Relaxed surfaces of BaSiCuAgSe4 (I-4)

Miller indices refer to the conventional cell with roughly a = 6.9 Å, c = 8.2 Å. A slab's termination, or an adsorbate's site, needn't be the most stable one. Unless it was free, the lattice is the bulk crystal's, which may come from another functional.

A (001) slab (3 Ag, 3 Ba, 3 Cu, 12 Se and 3 Si atoms), relaxed in r2SCAN with the first 10 atoms held:
24
Lattice="6.8655 0 0 0 6.8655 0 0 0 28.5628" pbc="T T F"
Cu 3.433 0 12.154
Ag 0 3.433 12.154
Se 2.228 2.015 12.964
Se 4.638 4.851 12.964
Ba 0 0 14.281
Si 3.433 3.433 14.281
Se 4.851 2.228 15.599
Se 2.015 4.638 15.599
Ag 3.433 0 16.409
Cu 0 3.433 16.409
Se 1.144 1.499 8.691
Se 5.722 5.366 8.691
Cu 0 3.433 9.035
Si 0 0 9.976
Ba 3.433 3.433 10.152
Se 5.434 1.172 11.341
Se 1.432 5.693 11.341
Se 1.22 1.376 17.219
Se 5.645 5.489 17.219
Ba 3.433 3.433 18.405
Si 0 0 18.62
Ag 0 3.433 19.624
Se 5.519 1.316 19.885
Se 1.347 5.55 19.885

A (001) slab (3 Ag, 3 Ba, 3 Cu, 12 Se and 3 Si atoms), relaxed in r2SCAN with the first 8 atoms held:
24
Lattice="6.8655 0 0 0 6.8655 0 0 0 27.753" pbc="T T F"
Ag 3.433 0 12.154
Cu 0 3.433 12.154
Se 1.205 1.418 12.964
Se 5.661 5.448 12.964
Si 0 0 14.281
Ba 3.433 3.433 14.281
Se 5.448 1.205 15.599
Se 1.418 5.661 15.599
Se 2.245 1.929 8.557
Se 4.62 4.937 8.557
Cu 3.433 0 9.269
Ag 0 3.433 9.452
Si 3.433 3.433 9.818
Ba 0 0 10.266
Se 4.854 2.258 11.178
Se 2.012 4.608 11.178
Cu 3.433 0 16.428
Se 2.223 2.032 17.061
Se 4.642 4.833 17.061
Ba 0 0 18.351
Si 3.433 3.433 18.429
Ag 0 3.433 19.692
Se 4.764 2.144 19.754
Se 2.101 4.721 19.754

A (101) slab (6 Ag, 6 Ba, 6 Cu, 24 Se and 6 Si atoms), relaxed in r2SCAN with the first 22 atoms held:
48
Lattice="6.8655 0 0 0 10.933 0 0 0 31.8291" pbc="T T F"
Se 5.661 3.446 12.502
Se 2.228 8.912 12.502
Ba 3.433 1.155 13.243
Ba 0 6.622 13.243
Se 2.015 4.197 14.15
Se 5.448 9.664 14.15
Cu 0 2.811 14.579
Cu 3.433 8.277 14.579
Se 1.205 0.915 15.638
Se 4.638 6.382 15.638
Si 3.433 4.466 15.915
Si 0 9.933 15.915
Se 4.851 2.684 16.025
Se 1.418 8.151 16.025
Ag 3.433 0.655 17.25
Ag 0 6.121 17.25
Se 2.228 4.601 17.845
Se 5.661 10.067 17.845
Ba 0 2.31 18.586
Ba 3.433 7.777 18.586
Se 5.448 5.353 19.493
Se 2.015 10.819 19.493
Ba 6.857 0.404 8.328
Se 5.482 3.359 8.758
Se 1.939 8.839 8.761
Cu 0.22 7.643 9.834
Cu 3.716 2.302 9.853
Se 1.291 5.44 10.31
Se 4.623 10.841 10.389
Se 4.9 7.164 10.493
Si 3.401 8.883 10.518
Se 1.553 1.816 10.604
Si 0.032 3.573 10.55
Ag 3.582 4.741 11.416
Ag 6.718 9.828 11.705
Cu 0.025 9.47 20.041
Cu 3.293 4.525 20.066
Se 4.809 1.82 21.075
Se 1.241 7.455 21.115
Se 1.39 3.769 21.291
Si 6.84 5.584 21.334
Si 3.45 10.914 21.318
Se 4.913 9.165 21.428
Ag 0.024 0.495 21.98
Ag 3.616 6.74 21.989
Se 2.245 0.133 23.237
Se 5.589 5.547 23.231
Ba 3.449 3.156 23.502
